Relaxed crystal structures

NaNbO3 (Fd-3m), relaxed in r2SCAN:
{"group": "Fd-3m", "origin": 2, "cell": {"a": 10.406}, "sites": [["Na", "16d", 0.5, 0.5, 0.5], ["Nb", "16c", 0, 0, 0], ["O", "48f", 0.3197, 0.125, 0.125]]}

NaSbO3 (Fd-3m), relaxed in r2SCAN:
{"group": "Fd-3m", "origin": 2, "cell": {"a": 10.261}, "sites": [["Na", "16d", 0.5, 0.5, 0.5], ["Sb", "16c", 0, 0, 0], ["O", "48f", 0.3264, 0.125, 0.125]]}

Na2RuNbO6 (Imma), relaxed in r2SCAN:
{"group": "Imma", "cell": {"a": 7.167, "b": 7.325, "c": 10.274}, "sites": [["Na", "4b", 0, 0, 0.5], ["Na", "4d", 0.25, 0.25, 0.75], ["Nb", "4a", 0, 0, 0], ["Ru", "4c", 0.25, 0.25, 0.25], ["O", "4e", 0, 0.25, 0.9257], ["O", "4e", 0, 0.25, 0.3159], ["O", "16j", 0.201, 0.4414, 0.1243]]}

Ag2RuNbO6 (C2), relaxed in r2SCAN:
{"group": "C2", "cell": {"a": 10.204, "b": 10.311, "c": 7.132, "beta": 133.8}, "sites": [["Ag", "4c", 0.0016, 0, 0.292], ["Ag", "4c", 0.2028, 0.7913, 0.6949], ["Ru", "4c", 0.0136, 0.5229, 0.2642], ["Nb", "4c", 0.2484, 0.7699, 0.2354], ["O", "2a", 0, 0.4651, 0], ["O", "2a", 0, 0.8435, 0], ["O", "2b", 0, 0.1982, 0.5], ["O", "2b", 0, 0.5952, 0.5], ["O", "4c", 0.177, 0.3995, 0.8684], ["O", "4c", 0.1817, 0.6492, 0.9817], ["O", "4c", 0.1944, 0.651, 0.396], ["O", "4c", 0.2017, 0.3995, 0.4952]]}

Na2RuNbO6 (I212121), relaxed in r2SCAN:
{"group": "I2_12_12_1", "cell": {"a": 7.164, "b": 7.327, "c": 10.282}, "sites": [["Na", "4a", 0.0028, 0, 0.25], ["Na", "4b", 0.25, 0.7596, 0], ["Ru", "4b", 0.25, 0.2412, 0], ["Nb", "4a", 0.5076, 0, 0.25], ["O", "4c", 0, 0.25, 0.0657], ["O", "4c", 0, 0.25, 0.6756], ["O", "8d", 0.1988, 0.4359, 0.8743], ["O", "8d", 0.2036, 0.0533, 0.8742]]}

Na4GeNb2TeO12 (C2/m), relaxed in r2SCAN:
{"group": "C2/m", "cell": {"a": 12.244, "b": 7.289, "c": 7.134, "beta": 123.87}, "sites": [["Na", "2b", 0, 0.5, 0], ["Na", "2d", 0, 0.5, 0.5], ["Na", "4f", 0.25, 0.25, 0.5], ["Nb", "4e", 0.25, 0.25, 0], ["Ge", "2a", 0, 0, 0], ["Te", "2c", 0, 0, 0.5], ["O", "4i", 0.6735, 0, 0.9282], ["O", "4i", 0.0712, 0, 0.3205], ["O", "8j", 0.8777, 0.1839, 0.933], ["O", "8j", 0.8748, 0.1928, 0.3315]]}

Na2NbAsO6 (Ima2), relaxed in r2SCAN:
{"group": "Ima2", "cell": {"a": 6.924, "b": 9.888, "c": 7.333}, "sites": [["Na", "4a", 0, 0, 0], ["Na", "4b", 0.25, 0.2424, 0.2896], ["As", "4a", 0, 0, 0.5427], ["Nb", "4b", 0.25, 0.7398, 0.7685], ["O", "4b", 0.25, 0.0665, 0.5415], ["O", "4b", 0.25, 0.6617, 0.5351], ["O", "8c", 0.045, 0.6247, 0.2207], ["O", "8c", 0.0481, 0.6228, 0.8632]]}

Na4Nb2SbAsO12 (C2), relaxed in r2SCAN:
{"group": "C2", "cell": {"a": 12.22, "b": 7.384, "c": 7.087, "beta": 124.33}, "sites": [["Na", "2a", 0, 0, 0], ["Na", "2b", 0, 0.9729, 0.5], ["Na", "4c", 0.2428, 0.7017, 0.4888], ["As", "2a", 0, 0.45, 0], ["Nb", "4c", 0.2409, 0.7242, 0.9928], ["Sb", "2b", 0, 0.4517, 0.5], ["O", "4c", 0.0726, 0.4521, 0.3089], ["O", "4c", 0.1175, 0.6284, 0.0553], ["O", "4c", 0.1193, 0.274, 0.06], ["O", "4c", 0.1298, 0.6471, 0.6703], ["O", "4c", 0.1311, 0.2575, 0.6707], ["O", "4c", 0.1687, 0.9577, 0.928]]}

KNa3GeNb2TeO12 (C2/m), relaxed in PBEsol:
{"group": "C2/m", "cell": {"a": 12.41, "b": 7.342, "c": 7.148, "beta": 124.24}, "sites": [["K", "2a", 0, 0, 0], ["Na", "2c", 0, 0, 0.5], ["Na", "4f", 0.25, 0.25, 0.5], ["Ge", "2b", 0, 0.5, 0], ["Nb", "4e", 0.25, 0.25, 0], ["Te", "2d", 0, 0.5, 0.5], ["O", "4i", 0.1799, 0, 0.9288], ["O", "4i", 0.4274, 0, 0.6782], ["O", "8j", 0.1231, 0.3175, 0.0646], ["O", "8j", 0.1251, 0.3063, 0.6681]]}

Na3AgGeNb2TeO12 (C2), relaxed in r2SCAN:
{"group": "C2", "cell": {"a": 12.012, "b": 7.632, "c": 7.071, "beta": 124.33}, "sites": [["Ag", "2a", 0, 1.0046, 0], ["Na", "2b", 0, 1.0009, 0.5], ["Na", "4c", 0.2423, 0.703, 0.4926], ["Ge", "2a", 0, 0.4436, 0], ["Nb", "4c", 0.2338, 0.7336, 0.9876], ["Te", "2b", 0, 0.4516, 0.5], ["O", "4c", 0.0739, 0.4486, 0.322], ["O", "4c", 0.125, 0.6175, 0.062], ["O", "4c", 0.128, 0.2705, 0.0724], ["O", "4c", 0.1277, 0.6347, 0.6723], ["O", "4c", 0.1292, 0.2677, 0.6742], ["O", "4c", 0.1538, 0.954, 0.9107]]}

Na4GeNb2TeO12 (C2), relaxed in r2SCAN:
{"group": "C2", "cell": {"a": 12.156, "b": 7.4, "c": 7.118, "beta": 124}, "sites": [["Na", "2a", 0, 1.0046, 0], ["Na", "2b", 0, 0.9798, 0.5], ["Na", "4c", 0.2445, 0.7082, 0.4926], ["Ge", "2a", 0, 0.4529, 0], ["Nb", "4c", 0.2408, 0.7312, 0.9922], ["Te", "2b", 0, 0.4592, 0.5], ["O", "4c", 0.0722, 0.4572, 0.321], ["O", "4c", 0.1224, 0.6343, 0.0617], ["O", "4c", 0.1246, 0.2725, 0.0717], ["O", "4c", 0.1257, 0.6492, 0.6684], ["O", "4c", 0.1269, 0.2697, 0.6713], ["O", "4c", 0.1666, 0.9626, 0.9215]]}

KNa3GeNb2TeO12 (R3), relaxed in r2SCAN:
{"group": "R3", "cell": {"a": 5.261, "c": 32.601}, "sites": [["Nb", "3a", 0, 0, 0.9918], ["Nb", "3a", 0, 0, 0.3406], ["Na", "3a", 0, 0, 0.0933], ["Na", "3a", 0, 0, 0.734], ["Na", "3a", 0, 0, 0.2323], ["K", "3a", 0, 0, 0.593], ["Ge", "3a", 0, 0, 0.4914], ["Te", "3a", 0, 0, 0.8292], ["O", "9b", 0.6781, 0.9523, 0.0342], ["O", "9b", 0.6528, 0.751, 0.9632], ["O", "9b", 0.0068, 0.6193, 0.1934], ["O", "9b", 0.996, 0.3902, 0.1274]]}

KNa3GeNb2TeO12 (R3), relaxed in r2SCAN:
{"group": "R3", "cell": {"a": 5.456, "c": 26.764}, "sites": [["Ge", "3a", 0, 0, 0.0003], ["Nb", "3a", 0, 0, 0.2565], ["Te", "3a", 0, 0, 0.5013], ["Nb", "3a", 0, 0, 0.7449], ["K", "3a", 0, 0, 0.1253], ["Na", "3a", 0, 0, 0.3764], ["Na", "3a", 0, 0, 0.6251], ["Na", "3a", 0, 0, 0.8767], ["O", "9b", 0.5203, -0.006, 0.1263], ["O", "9b", 0.4637, 0.0055, 0.3735], ["O", "9b", 0.5386, -0.0075, 0.6269], ["O", "9b", 0.4585, 0.0088, 0.8762]]}
